Relaxed structures from a DFT study of an adlayer of CH on Ir(111)

They can include metastable forms and reference structures, such as a clean host or a free molecule. Learned potentials proposed many of the starting structures, and made any amorphous part.

A slab (CHIr96), relaxed in rev-vdW-DF2 with the first 64 atoms held:
98
Lattice="10.9144 0 0 -5.4572 9.4522 0 0 0 27.5" pbc="T T F"
Ir 1.364 0.788 6
Ir 4.093 0.788 6
Ir 6.822 0.788 6
Ir 9.55 0.788 6
Ir 0 3.151 6
Ir 2.729 3.151 6
Ir 5.457 3.151 6
Ir 8.186 3.151 6
Ir -1.364 5.514 6
Ir 1.364 5.514 6
Ir 4.093 5.514 6
Ir 6.822 5.514 6
Ir -2.729 7.877 6
Ir 0 7.877 6
Ir 2.729 7.877 6
Ir 5.457 7.877 6
Ir 0 0 8.228
Ir 2.729 0 8.228
Ir 5.457 0 8.228
Ir 8.186 0 8.228
Ir -1.364 2.363 8.228
Ir 1.364 2.363 8.228
Ir 4.093 2.363 8.228
Ir 6.822 2.363 8.228
Ir -2.729 4.726 8.228
Ir 0 4.726 8.228
Ir 2.729 4.726 8.228
Ir 5.457 4.726 8.228
Ir -4.093 7.089 8.228
Ir -1.364 7.089 8.228
Ir 1.364 7.089 8.228
Ir 4.093 7.089 8.228
Ir 0 1.575 10.456
Ir 2.729 1.575 10.456
Ir 5.457 1.575 10.456
Ir 8.186 1.575 10.456
Ir -1.364 3.938 10.456
Ir 1.364 3.938 10.456
Ir 4.093 3.938 10.456
Ir 6.822 3.938 10.456
Ir -2.729 6.301 10.456
Ir 0 6.301 10.456
Ir 2.729 6.301 10.456
Ir 5.457 6.301 10.456
Ir -4.093 8.665 10.456
Ir -1.364 8.665 10.456
Ir 1.364 8.665 10.456
Ir 4.093 8.665 10.456
Ir 1.364 0.788 12.684
Ir 4.093 0.788 12.684
Ir 6.822 0.788 12.684
Ir 9.55 0.788 12.684
Ir 0 3.151 12.684
Ir 2.729 3.151 12.684
Ir 5.457 3.151 12.684
Ir 8.186 3.151 12.684
Ir -1.364 5.514 12.684
Ir 1.364 5.514 12.684
Ir 4.093 5.514 12.684
Ir 6.822 5.514 12.684
Ir -2.729 7.877 12.684
Ir 0 7.877 12.684
Ir 2.729 7.877 12.684
Ir 5.457 7.877 12.684
Ir 0.006 0 14.907
Ir 5.458 0 14.901
Ir 8.189 0 14.895
Ir -1.365 2.368 14.901
Ir 1.369 2.36 14.896
Ir 4.101 2.362 14.896
Ir 6.84 2.369 14.91
Ir -2.727 4.725 14.883
Ir -0.005 4.724 14.901
Ir 2.732 4.721 14.907
Ir 5.469 4.73 14.901
Ir -1.36 7.071 14.91
Ir 1.366 7.086 14.895
Ir 4.096 7.087 14.897
Ir 6.824 7.077 14.901
Ir -2.723 9.446 14.896
Ir 8.202 1.526 17.079
Ir 0.017 1.568 17.087
Ir 2.744 1.566 17.08
Ir 5.468 1.57 17.085
Ir 1.379 3.927 17.087
Ir 4.11 3.924 17.083
Ir 0.051 6.312 17.079
Ir 2.74 6.295 17.083
Ir 5.428 6.318 17.078
Ir -4.072 8.657 17.083
Ir -1.354 8.658 17.085
Ir 1.374 8.659 17.081
Ir 4.104 8.658 17.083
Ir -1.292 3.897 17.166
Ir 6.785 3.908 17.165
Ir -2.72 6.348 17.165
C -2.702 4.711 18.345
H -2.7 4.71 19.445

A slab (C4H4Ir96), relaxed in rev-vdW-DF2 with the first 64 atoms held:
104
Lattice="10.9144 0 0 -5.4572 9.4522 0 0 0 27.5" pbc="T T F"
Ir 1.364 0.788 6
Ir 4.093 0.788 6
Ir 6.822 0.788 6
Ir 9.55 0.788 6
Ir 0 3.151 6
Ir 2.729 3.151 6
Ir 5.457 3.151 6
Ir 8.186 3.151 6
Ir -1.364 5.514 6
Ir 1.364 5.514 6
Ir 4.093 5.514 6
Ir 6.822 5.514 6
Ir -2.729 7.877 6
Ir 0 7.877 6
Ir 2.729 7.877 6
Ir 5.457 7.877 6
Ir 0 0 8.228
Ir 2.729 0 8.228
Ir 5.457 0 8.228
Ir 8.186 0 8.228
Ir -1.364 2.363 8.228
Ir 1.364 2.363 8.228
Ir 4.093 2.363 8.228
Ir 6.822 2.363 8.228
Ir -2.729 4.726 8.228
Ir 0 4.726 8.228
Ir 2.729 4.726 8.228
Ir 5.457 4.726 8.228
Ir -4.093 7.089 8.228
Ir -1.364 7.089 8.228
Ir 1.364 7.089 8.228
Ir 4.093 7.089 8.228
Ir 0 1.575 10.456
Ir 2.729 1.575 10.456
Ir 5.457 1.575 10.456
Ir 8.186 1.575 10.456
Ir -1.364 3.938 10.456
Ir 1.364 3.938 10.456
Ir 4.093 3.938 10.456
Ir 6.822 3.938 10.456
Ir -2.729 6.301 10.456
Ir 0 6.301 10.456
Ir 2.729 6.301 10.456
Ir 5.457 6.301 10.456
Ir -4.093 8.665 10.456
Ir -1.364 8.665 10.456
Ir 1.364 8.665 10.456
Ir 4.093 8.665 10.456
Ir 1.364 0.788 12.684
Ir 4.093 0.788 12.684
Ir 6.822 0.788 12.684
Ir 9.55 0.788 12.684
Ir 0 3.151 12.684
Ir 2.729 3.151 12.684
Ir 5.457 3.151 12.684
Ir 8.186 3.151 12.684
Ir -1.364 5.514 12.684
Ir 1.364 5.514 12.684
Ir 4.093 5.514 12.684
Ir 6.822 5.514 12.684
Ir -2.729 7.877 12.684
Ir 0 7.877 12.684
Ir 2.729 7.877 12.684
Ir 5.457 7.877 12.684
Ir -1.364 2.363 14.893
Ir 1.367 2.368 14.894
Ir 4.093 2.363 14.893
Ir 6.824 2.368 14.894
Ir 0.016 4.717 14.904
Ir 2.726 4.722 14.894
Ir 5.473 4.717 14.904
Ir 8.183 4.722 14.894
Ir -4.093 7.089 14.893
Ir -1.362 7.094 14.894
Ir 1.364 7.089 14.893
Ir 4.095 7.094 14.894
Ir -2.713 9.443 14.904
Ir -0.003 9.448 14.894
Ir 2.744 9.443 14.904
Ir 5.454 9.448 14.894
Ir 1.378 3.931 17.055
Ir 6.836 3.931 17.055
Ir -1.35 8.657 17.055
Ir 4.107 8.657 17.055
Ir 0.055 1.544 17.172
Ir 2.701 1.545 17.169
Ir 5.512 1.544 17.172
Ir 8.158 1.545 17.169
Ir -1.351 3.978 17.169
Ir 4.106 3.978 17.169
Ir -2.674 6.27 17.172
Ir -0.028 6.271 17.169
Ir 2.784 6.27 17.172
Ir 5.43 6.271 17.169
Ir -4.08 8.704 17.169
Ir 1.377 8.704 17.169
C -1.349 2.354 18.372
C 4.108 2.354 18.372
C -4.078 7.08 18.372
C 1.38 7.08 18.372
H -1.35 2.355 19.471
H 4.108 2.355 19.471
H -4.078 7.081 19.471
H 1.379 7.081 19.471

A slab (C4H4Ir96), relaxed in rev-vdW-DF2 with the first 64 atoms held:
104
Lattice="10.9144 0 0 -5.4572 9.4522 0 0 0 27.5" pbc="T T F"
Ir 1.364 0.788 6
Ir 4.093 0.788 6
Ir 6.822 0.788 6
Ir 9.55 0.788 6
Ir 0 3.151 6
Ir 2.729 3.151 6
Ir 5.457 3.151 6
Ir 8.186 3.151 6
Ir -1.364 5.514 6
Ir 1.364 5.514 6
Ir 4.093 5.514 6
Ir 6.822 5.514 6
Ir -2.729 7.877 6
Ir 0 7.877 6
Ir 2.729 7.877 6
Ir 5.457 7.877 6
Ir 0 0 8.228
Ir 2.729 0 8.228
Ir 5.457 0 8.228
Ir 8.186 0 8.228
Ir -1.364 2.363 8.228
Ir 1.364 2.363 8.228
Ir 4.093 2.363 8.228
Ir 6.822 2.363 8.228
Ir -2.729 4.726 8.228
Ir 0 4.726 8.228
Ir 2.729 4.726 8.228
Ir 5.457 4.726 8.228
Ir -4.093 7.089 8.228
Ir -1.364 7.089 8.228
Ir 1.364 7.089 8.228
Ir 4.093 7.089 8.228
Ir 0 1.575 10.456
Ir 2.729 1.575 10.456
Ir 5.457 1.575 10.456
Ir 8.186 1.575 10.456
Ir -1.364 3.938 10.456
Ir 1.364 3.938 10.456
Ir 4.093 3.938 10.456
Ir 6.822 3.938 10.456
Ir -2.729 6.301 10.456
Ir 0 6.301 10.456
Ir 2.729 6.301 10.456
Ir 5.457 6.301 10.456
Ir -4.093 8.665 10.456
Ir -1.364 8.665 10.456
Ir 1.364 8.665 10.456
Ir 4.093 8.665 10.456
Ir 1.364 0.788 12.684
Ir 4.093 0.788 12.684
Ir 6.822 0.788 12.684
Ir 9.55 0.788 12.684
Ir 0 3.151 12.684
Ir 2.729 3.151 12.684
Ir 5.457 3.151 12.684
Ir 8.186 3.151 12.684
Ir -1.364 5.514 12.684
Ir 1.364 5.514 12.684
Ir 4.093 5.514 12.684
Ir 6.822 5.514 12.684
Ir -2.729 7.877 12.684
Ir 0 7.877 12.684
Ir 2.729 7.877 12.684
Ir 5.457 7.877 12.684
Ir 0.003 0.006 14.889
Ir 2.73 -0.001 14.876
Ir -1.363 2.362 14.876
Ir 1.36 2.358 14.889
Ir 4.112 2.352 14.921
Ir 6.824 2.369 14.889
Ir 0.019 4.715 14.921
Ir 2.731 4.732 14.889
Ir 5.458 4.726 14.875
Ir 8.182 4.721 14.889
Ir -4.074 7.078 14.921
Ir -1.361 7.095 14.889
Ir 1.365 7.089 14.875
Ir 4.089 7.084 14.889
Ir -0.004 9.447 14.889
Ir 2.748 9.441 14.921
Ir 5.508 1.546 17.072
Ir 1.415 3.909 17.072
Ir -2.678 6.272 17.072
Ir 4.144 8.635 17.072
Ir 0.014 1.567 17.15
Ir 2.726 1.618 17.173
Ir 8.147 1.557 17.173
Ir 4.055 3.92 17.172
Ir 6.836 3.93 17.151
Ir -1.367 3.981 17.173
Ir -0.038 6.283 17.173
Ir 2.743 6.293 17.151
Ir 5.454 6.344 17.173
Ir -4.131 8.646 17.173
Ir -1.35 8.656 17.151
Ir 1.361 8.707 17.172
C -1.358 2.359 18.377
C 5.463 4.723 18.377
C 1.37 7.086 18.377
C -2.723 9.449 18.377
H -1.35 2.355 19.475
H 5.472 4.718 19.475
H 1.379 7.081 19.475
H -2.714 9.444 19.475

A slab (C4H4Ir96), relaxed in rev-vdW-DF2 with the first 64 atoms held:
104
Lattice="10.9144 0 0 -5.4572 9.4522 0 0 0 27.5" pbc="T T F"
Ir 1.364 0.788 6
Ir 4.093 0.788 6
Ir 6.822 0.788 6
Ir 9.55 0.788 6
Ir 0 3.151 6
Ir 2.729 3.151 6
Ir 5.457 3.151 6
Ir 8.186 3.151 6
Ir -1.364 5.514 6
Ir 1.364 5.514 6
Ir 4.093 5.514 6
Ir 6.822 5.514 6
Ir -2.729 7.877 6
Ir 0 7.877 6
Ir 2.729 7.877 6
Ir 5.457 7.877 6
Ir 0 0 8.228
Ir 2.729 0 8.228
Ir 5.457 0 8.228
Ir 8.186 0 8.228
Ir -1.364 2.363 8.228
Ir 1.364 2.363 8.228
Ir 4.093 2.363 8.228
Ir 6.822 2.363 8.228
Ir -2.729 4.726 8.228
Ir 0 4.726 8.228
Ir 2.729 4.726 8.228
Ir 5.457 4.726 8.228
Ir -4.093 7.089 8.228
Ir -1.364 7.089 8.228
Ir 1.364 7.089 8.228
Ir 4.093 7.089 8.228
Ir 0 1.575 10.456
Ir 2.729 1.575 10.456
Ir 5.457 1.575 10.456
Ir 8.186 1.575 10.456
Ir -1.364 3.938 10.456
Ir 1.364 3.938 10.456
Ir 4.093 3.938 10.456
Ir 6.822 3.938 10.456
Ir -2.729 6.301 10.456
Ir 0 6.301 10.456
Ir 2.729 6.301 10.456
Ir 5.457 6.301 10.456
Ir -4.093 8.665 10.456
Ir -1.364 8.665 10.456
Ir 1.364 8.665 10.456
Ir 4.093 8.665 10.456
Ir 1.364 0.788 12.684
Ir 4.093 0.788 12.684
Ir 6.822 0.788 12.684
Ir 9.55 0.788 12.684
Ir 0 3.151 12.684
Ir 2.729 3.151 12.684
Ir 5.457 3.151 12.684
Ir 8.186 3.151 12.684
Ir -1.364 5.514 12.684
Ir 1.364 5.514 12.684
Ir 4.093 5.514 12.684
Ir 6.822 5.514 12.684
Ir -2.729 7.877 12.684
Ir 0 7.877 12.684
Ir 2.729 7.877 12.684
Ir 5.457 7.877 12.684
Ir 5.449 0.009 14.872
Ir 8.202 -0.001 14.91
Ir 1.368 2.366 14.908
Ir 4.093 2.362 14.894
Ir 6.821 2.366 14.899
Ir 9.552 2.353 14.892
Ir 0.01 4.712 14.892
Ir 2.732 4.712 14.873
Ir 5.468 4.716 14.907
Ir 8.178 4.721 14.896
Ir -1.365 7.092 14.885
Ir 1.377 7.095 14.921
Ir 4.101 7.096 14.903
Ir 6.816 7.095 14.889
Ir -5.453 9.449 14.873
Ir -2.714 9.444 14.913
Ir 6.831 3.932 17.057
Ir 1.384 3.986 17.058
Ir -0.034 6.269 17.088
Ir -1.301 8.636 17.058
Ir 0.051 1.536 17.163
Ir 2.7 1.545 17.161
Ir 5.524 1.528 17.165
Ir 8.163 1.58 17.172
Ir -1.34 3.979 17.168
Ir 4.096 3.997 17.161
Ir -2.662 6.278 17.17
Ir 2.737 6.277 17.197
Ir 5.46 6.262 17.175
Ir 4.085 8.646 17.177
Ir -4.088 8.705 17.158
Ir 1.359 8.663 17.204
C 4.112 2.36 18.348
C -1.339 2.365 18.374
C -4.061 7.082 18.37
C 2.735 7.867 18.444
H 4.121 2.366 19.447
H -1.335 2.367 19.473
H -4.057 7.082 19.469
H 2.748 7.872 19.541

A slab (C4H4Ir96), relaxed in rev-vdW-DF2 with the first 64 atoms held:
104
Lattice="10.9144 0 0 -5.4572 9.4522 0 0 0 27.5" pbc="T T F"
Ir 1.364 0.788 6
Ir 4.093 0.788 6
Ir 6.822 0.788 6
Ir 9.55 0.788 6
Ir 0 3.151 6
Ir 2.729 3.151 6
Ir 5.457 3.151 6
Ir 8.186 3.151 6
Ir -1.364 5.514 6
Ir 1.364 5.514 6
Ir 4.093 5.514 6
Ir 6.822 5.514 6
Ir -2.729 7.877 6
Ir 0 7.877 6
Ir 2.729 7.877 6
Ir 5.457 7.877 6
Ir 0 0 8.228
Ir 2.729 0 8.228
Ir 5.457 0 8.228
Ir 8.186 0 8.228
Ir -1.364 2.363 8.228
Ir 1.364 2.363 8.228
Ir 4.093 2.363 8.228
Ir 6.822 2.363 8.228
Ir -2.729 4.726 8.228
Ir 0 4.726 8.228
Ir 2.729 4.726 8.228
Ir 5.457 4.726 8.228
Ir -4.093 7.089 8.228
Ir -1.364 7.089 8.228
Ir 1.364 7.089 8.228
Ir 4.093 7.089 8.228
Ir 0 1.575 10.456
Ir 2.729 1.575 10.456
Ir 5.457 1.575 10.456
Ir 8.186 1.575 10.456
Ir -1.364 3.938 10.456
Ir 1.364 3.938 10.456
Ir 4.093 3.938 10.456
Ir 6.822 3.938 10.456
Ir -2.729 6.301 10.456
Ir 0 6.301 10.456
Ir 2.729 6.301 10.456
Ir 5.457 6.301 10.456
Ir -4.093 8.665 10.456
Ir -1.364 8.665 10.456
Ir 1.364 8.665 10.456
Ir 4.093 8.665 10.456
Ir 1.364 0.788 12.684
Ir 4.093 0.788 12.684
Ir 6.822 0.788 12.684
Ir 9.55 0.788 12.684
Ir 0 3.151 12.684
Ir 2.729 3.151 12.684
Ir 5.457 3.151 12.684
Ir 8.186 3.151 12.684
Ir -1.364 5.514 12.684
Ir 1.364 5.514 12.684
Ir 4.093 5.514 12.684
Ir 6.822 5.514 12.684
Ir -2.729 7.877 12.684
Ir 0 7.877 12.684
Ir 2.729 7.877 12.684
Ir 5.457 7.877 12.684
Ir 5.455 0 14.887
Ir -1.361 2.369 14.893
Ir 1.383 2.364 14.889
Ir 4.089 2.359 14.903
Ir 6.838 2.354 14.905
Ir 0.003 4.736 14.892
Ir 2.736 4.726 14.887
Ir 5.473 4.734 14.903
Ir 8.182 4.728 14.89
Ir -1.362 7.08 14.918
Ir 1.355 7.08 14.903
Ir 4.102 7.078 14.897
Ir 6.824 7.08 14.878
Ir -2.714 9.441 14.894
Ir 2.725 9.448 14.885
Ir 5.459 9.438 14.914
Ir 2.704 1.55 17.067
Ir 8.236 1.547 17.063
Ir 0.023 1.581 17.09
Ir 0.006 6.288 17.061
Ir 5.441 6.311 17.148
Ir 4.059 8.669 17.082
Ir 5.468 1.616 17.171
Ir -1.304 3.894 17.177
Ir 1.339 3.902 17.166
Ir 4.151 3.911 17.169
Ir 6.805 3.879 17.165
Ir -2.692 6.303 17.25
Ir 2.743 6.338 17.166
Ir 1.424 8.636 17.177
Ir -4.083 8.712 17.171
Ir -1.365 8.655 17.151
C 8.21 4.616 18.409
C 2.741 4.716 18.369
C 6.763 7.141 18.408
C 0.025 9.449 18.374
H 8.187 4.573 19.507
H 2.741 4.715 19.468
H 6.703 7.139 19.505
H 0.018 9.44 19.473

A slab (C6H6Ir96), relaxed in rev-vdW-DF2 with the first 64 atoms held:
108
Lattice="10.9144 0 0 -5.4572 9.4522 0 0 0 27.5" pbc="T T F"
Ir 1.364 0.788 6
Ir 4.093 0.788 6
Ir 6.822 0.788 6
Ir 9.55 0.788 6
Ir 0 3.151 6
Ir 2.729 3.151 6
Ir 5.457 3.151 6
Ir 8.186 3.151 6
Ir -1.364 5.514 6
Ir 1.364 5.514 6
Ir 4.093 5.514 6
Ir 6.822 5.514 6
Ir -2.729 7.877 6
Ir 0 7.877 6
Ir 2.729 7.877 6
Ir 5.457 7.877 6
Ir 0 0 8.228
Ir 2.729 0 8.228
Ir 5.457 0 8.228
Ir 8.186 0 8.228
Ir -1.364 2.363 8.228
Ir 1.364 2.363 8.228
Ir 4.093 2.363 8.228
Ir 6.822 2.363 8.228
Ir -2.729 4.726 8.228
Ir 0 4.726 8.228
Ir 2.729 4.726 8.228
Ir 5.457 4.726 8.228
Ir -4.093 7.089 8.228
Ir -1.364 7.089 8.228
Ir 1.364 7.089 8.228
Ir 4.093 7.089 8.228
Ir 0 1.575 10.456
Ir 2.729 1.575 10.456
Ir 5.457 1.575 10.456
Ir 8.186 1.575 10.456
Ir -1.364 3.938 10.456
Ir 1.364 3.938 10.456
Ir 4.093 3.938 10.456
Ir 6.822 3.938 10.456
Ir -2.729 6.301 10.456
Ir 0 6.301 10.456
Ir 2.729 6.301 10.456
Ir 5.457 6.301 10.456
Ir -4.093 8.665 10.456
Ir -1.364 8.665 10.456
Ir 1.364 8.665 10.456
Ir 4.093 8.665 10.456
Ir 1.364 0.788 12.684
Ir 4.093 0.788 12.684
Ir 6.822 0.788 12.684
Ir 9.55 0.788 12.684
Ir 0 3.151 12.684
Ir 2.729 3.151 12.684
Ir 5.457 3.151 12.684
Ir 8.186 3.151 12.684
Ir -1.364 5.514 12.684
Ir 1.364 5.514 12.684
Ir 4.093 5.514 12.684
Ir 6.822 5.514 12.684
Ir -2.729 7.877 12.684
Ir 0 7.877 12.684
Ir 2.729 7.877 12.684
Ir 5.457 7.877 12.684
Ir 2.724 0.008 14.897
Ir 8.185 0.001 14.91
Ir -1.36 2.356 14.908
Ir 1.375 2.358 14.871
Ir 4.107 2.361 14.9
Ir 6.837 2.361 14.915
Ir -2.724 4.729 14.882
Ir 0.003 4.715 14.897
Ir 2.735 4.724 14.921
Ir 5.46 4.729 14.868
Ir -1.343 7.09 14.902
Ir 1.368 7.085 14.87
Ir 4.094 7.09 14.896
Ir 6.823 7.072 14.9
Ir -5.45 9.446 14.885
Ir -0.004 9.448 14.881
Ir 2.766 1.584 17.146
Ir 5.467 1.573 17.148
Ir 8.202 1.565 17.062
Ir 0.016 6.265 17.145
Ir 5.443 6.308 17.148
Ir 4.106 8.65 17.148
Ir -1.342 3.933 17.152
Ir 1.372 3.929 17.152
Ir 4.106 3.929 17.155
Ir -2.686 6.349 17.167
Ir 2.746 6.298 17.15
Ir -4.049 8.604 17.174
Ir -1.418 8.656 17.172
Ir -0.018 1.582 17.268
Ir 6.84 3.903 17.262
Ir 1.397 8.676 17.264
C 5.385 0.036 18.424
C 1.45 2.393 18.428
C -2.636 4.771 18.424
C 5.405 4.76 18.428
C 1.378 7.002 18.425
C 5.472 9.351 18.427
H 5.335 0.045 19.521
H 1.517 2.392 19.525
H -2.602 4.808 19.521
H 5.375 4.816 19.524
H 1.348 6.945 19.522
H 5.492 9.302 19.523

A slab (C6H6Ir96), relaxed in rev-vdW-DF2 with the first 64 atoms held:
108
Lattice="10.9144 0 0 -5.4572 9.4522 0 0 0 27.5" pbc="T T F"
Ir 1.364 0.788 6
Ir 4.093 0.788 6
Ir 6.822 0.788 6
Ir 9.55 0.788 6
Ir 0 3.151 6
Ir 2.729 3.151 6
Ir 5.457 3.151 6
Ir 8.186 3.151 6
Ir -1.364 5.514 6
Ir 1.364 5.514 6
Ir 4.093 5.514 6
Ir 6.822 5.514 6
Ir -2.729 7.877 6
Ir 0 7.877 6
Ir 2.729 7.877 6
Ir 5.457 7.877 6
Ir 0 0 8.228
Ir 2.729 0 8.228
Ir 5.457 0 8.228
Ir 8.186 0 8.228
Ir -1.364 2.363 8.228
Ir 1.364 2.363 8.228
Ir 4.093 2.363 8.228
Ir 6.822 2.363 8.228
Ir -2.729 4.726 8.228
Ir 0 4.726 8.228
Ir 2.729 4.726 8.228
Ir 5.457 4.726 8.228
Ir -4.093 7.089 8.228
Ir -1.364 7.089 8.228
Ir 1.364 7.089 8.228
Ir 4.093 7.089 8.228
Ir 0 1.575 10.456
Ir 2.729 1.575 10.456
Ir 5.457 1.575 10.456
Ir 8.186 1.575 10.456
Ir -1.364 3.938 10.456
Ir 1.364 3.938 10.456
Ir 4.093 3.938 10.456
Ir 6.822 3.938 10.456
Ir -2.729 6.301 10.456
Ir 0 6.301 10.456
Ir 2.729 6.301 10.456
Ir 5.457 6.301 10.456
Ir -4.093 8.665 10.456
Ir -1.364 8.665 10.456
Ir 1.364 8.665 10.456
Ir 4.093 8.665 10.456
Ir 1.364 0.788 12.684
Ir 4.093 0.788 12.684
Ir 6.822 0.788 12.684
Ir 9.55 0.788 12.684
Ir 0 3.151 12.684
Ir 2.729 3.151 12.684
Ir 5.457 3.151 12.684
Ir 8.186 3.151 12.684
Ir -1.364 5.514 12.684
Ir 1.364 5.514 12.684
Ir 4.093 5.514 12.684
Ir 6.822 5.514 12.684
Ir -2.729 7.877 12.684
Ir 0 7.877 12.684
Ir 2.729 7.877 12.684
Ir 5.457 7.877 12.684
Ir -0.001 0.002 14.878
Ir 8.184 0.009 14.89
Ir -1.351 2.361 14.909
Ir 1.367 2.362 14.902
Ir 4.086 2.365 14.907
Ir 6.833 2.366 14.864
Ir -2.72 4.726 14.922
Ir 0.004 4.724 14.874
Ir 2.73 4.722 14.876
Ir 5.462 4.716 14.895
Ir -4.09 7.085 14.874
Ir -1.376 7.079 14.88
Ir 1.365 7.069 14.885
Ir 4.119 7.088 14.908
Ir -2.733 9.448 14.925
Ir 0.003 9.451 14.909
Ir 0.017 1.58 17.14
Ir 8.192 1.575 17.148
Ir -1.352 3.939 17.144
Ir 6.823 3.918 17.148
Ir 4.105 3.97 17.145
Ir -2.71 6.308 17.146
Ir 5.478 6.261 17.145
Ir 1.411 8.594 17.079
Ir 2.771 1.554 17.169
Ir 1.376 3.913 17.242
Ir -0.018 6.376 17.16
Ir 2.759 6.36 17.168
Ir -4.093 8.664 17.245
Ir -1.306 8.677 17.188
Ir 4.029 8.671 17.174
Ir 5.459 1.571 17.255
C 10.839 0.043 18.421
C 6.891 2.381 18.445
C -0.062 4.79 18.406
C 2.81 4.784 18.417
C 6.832 7.007 18.424
C 4.072 0.761 18.489
H 10.791 0.049 19.518
H 6.954 2.414 19.54
H -0.087 4.841 19.502
H 2.842 4.826 19.514
H 6.807 6.954 19.521
H 4.026 0.738 19.585

A slab (C6H6Ir96), relaxed in rev-vdW-DF2 with the first 64 atoms held:
108
Lattice="10.9144 0 0 -5.4572 9.4522 0 0 0 27.5" pbc="T T F"
Ir 1.364 0.788 6
Ir 4.093 0.788 6
Ir 6.822 0.788 6
Ir 9.55 0.788 6
Ir 0 3.151 6
Ir 2.729 3.151 6
Ir 5.457 3.151 6
Ir 8.186 3.151 6
Ir -1.364 5.514 6
Ir 1.364 5.514 6
Ir 4.093 5.514 6
Ir 6.822 5.514 6
Ir -2.729 7.877 6
Ir 0 7.877 6
Ir 2.729 7.877 6
Ir 5.457 7.877 6
Ir 0 0 8.228
Ir 2.729 0 8.228
Ir 5.457 0 8.228
Ir 8.186 0 8.228
Ir -1.364 2.363 8.228
Ir 1.364 2.363 8.228
Ir 4.093 2.363 8.228
Ir 6.822 2.363 8.228
Ir -2.729 4.726 8.228
Ir 0 4.726 8.228
Ir 2.729 4.726 8.228
Ir 5.457 4.726 8.228
Ir -4.093 7.089 8.228
Ir -1.364 7.089 8.228
Ir 1.364 7.089 8.228
Ir 4.093 7.089 8.228
Ir 0 1.575 10.456
Ir 2.729 1.575 10.456
Ir 5.457 1.575 10.456
Ir 8.186 1.575 10.456
Ir -1.364 3.938 10.456
Ir 1.364 3.938 10.456
Ir 4.093 3.938 10.456
Ir 6.822 3.938 10.456
Ir -2.729 6.301 10.456
Ir 0 6.301 10.456
Ir 2.729 6.301 10.456
Ir 5.457 6.301 10.456
Ir -4.093 8.665 10.456
Ir -1.364 8.665 10.456
Ir 1.364 8.665 10.456
Ir 4.093 8.665 10.456
Ir 1.364 0.788 12.684
Ir 4.093 0.788 12.684
Ir 6.822 0.788 12.684
Ir 9.55 0.788 12.684
Ir 0 3.151 12.684
Ir 2.729 3.151 12.684
Ir 5.457 3.151 12.684
Ir 8.186 3.151 12.684
Ir -1.364 5.514 12.684
Ir 1.364 5.514 12.684
Ir 4.093 5.514 12.684
Ir 6.822 5.514 12.684
Ir -2.729 7.877 12.684
Ir 0 7.877 12.684
Ir 2.729 7.877 12.684
Ir 5.457 7.877 12.684
Ir 2.727 0.007 14.903
Ir 6.841 2.346 14.901
Ir -1.357 2.36 14.917
Ir 1.373 2.361 14.872
Ir 4.094 2.352 14.88
Ir -2.725 4.73 14.883
Ir 0 4.721 14.881
Ir 2.735 4.72 14.934
Ir 5.463 4.731 14.895
Ir -4.086 7.086 14.875
Ir -1.343 7.086 14.913
Ir 1.357 7.087 14.874
Ir 4.1 7.09 14.917
Ir -5.45 9.446 14.888
Ir -0.003 9.444 14.89
Ir 2.724 9.447 14.9
Ir 2.768 1.594 17.142
Ir 8.196 1.556 17.056
Ir -1.337 3.946 17.146
Ir 0.038 6.271 17.139
Ir 4.104 8.69 17.148
Ir 5.46 1.633 17.16
Ir 1.335 3.915 17.15
Ir 4.145 3.938 17.191
Ir 6.829 3.894 17.172
Ir -2.72 6.342 17.163
Ir 5.451 6.285 17.176
Ir -4.054 8.599 17.169
Ir -1.419 8.655 17.162
Ir 1.399 8.669 17.25
Ir -0.015 1.579 17.275
Ir 2.766 6.28 17.25
C 5.382 0.059 18.398
C 1.454 2.394 18.433
C -2.717 4.727 18.383
C 5.477 9.349 18.434
C 4.166 5.478 18.489
C 1.342 7.032 18.465
H 5.333 0.06 19.494
H 1.525 2.391 19.529
H -2.706 4.719 19.481
H 5.502 9.297 19.531
H 4.207 5.464 19.585
H 1.26 7.02 19.56
